Relaxed structures: Fm-3m GdSb(100) on Fm-3m PbS(100)

1 cell of GdSb(100) on 1 of PbS(100), with [01-1] along [011]; the film is strained by −4.5% and −4.5% in the plane and +0.7% along its normal. The learned potential PET-MAD placed the film on the substrate, for up to three pairs of terminations. DFT then relaxed up to 6 Å on each side of the interface, with the rest of the substrate held and the rest of the film rigid, and the same atoms of each slab alone.

The interface (4 Gd, 8 Pb, 8 S and 4 Sb atoms), relaxed in r2SCAN+rVV10:
24
Lattice="4.2033 0 0 0 4.2033 0 0 0 48" pbc="T T F"
Pb 2.106 2.104 7.338
S 0.006 0.008 7.384
S 2.107 2.099 10.115
Pb 0.003 4.201 10.159
S 0 0 13.268
Pb 2.102 2.102 13.268
Pb 0 0 16.24
S 2.102 2.102 16.24
S 0 0 19.212
Pb 2.102 2.102 19.212
Pb 0 0 22.184
S 2.102 2.102 22.184
Pb 2.102 2.089 25.099
S 0.001 4.198 25.078
Pb 0.002 4.176 28.147
S 2.105 2.069 28.27
Gd 2.106 2.065 31.06
Sb 0.004 4.167 31.224
Sb 2.107 2.062 34.337
Gd 0.005 4.164 34.344
Sb 0.005 4.163 37.44
Gd 2.108 2.061 37.536
Gd 0.003 4.165 40.448
Sb 2.106 2.063 40.764

The strained slab of Fm-3m GdSb(100) alone (4 Gd and 4 Sb atoms), relaxed in r2SCAN+rVV10:
8
Lattice="4.2033 0 0 0 4.2033 0 0 0 23.04" pbc="T T F"
Sb 0.01 4.153 6.653
Gd 2.112 2.051 6.917
Gd 0.011 4.152 9.876
Sb 2.112 2.05 9.983
Sb 0.011 4.15 13.023
Gd 2.114 2.048 13.119
Gd 0.01 4.152 16.032
Sb 2.112 2.05 16.348
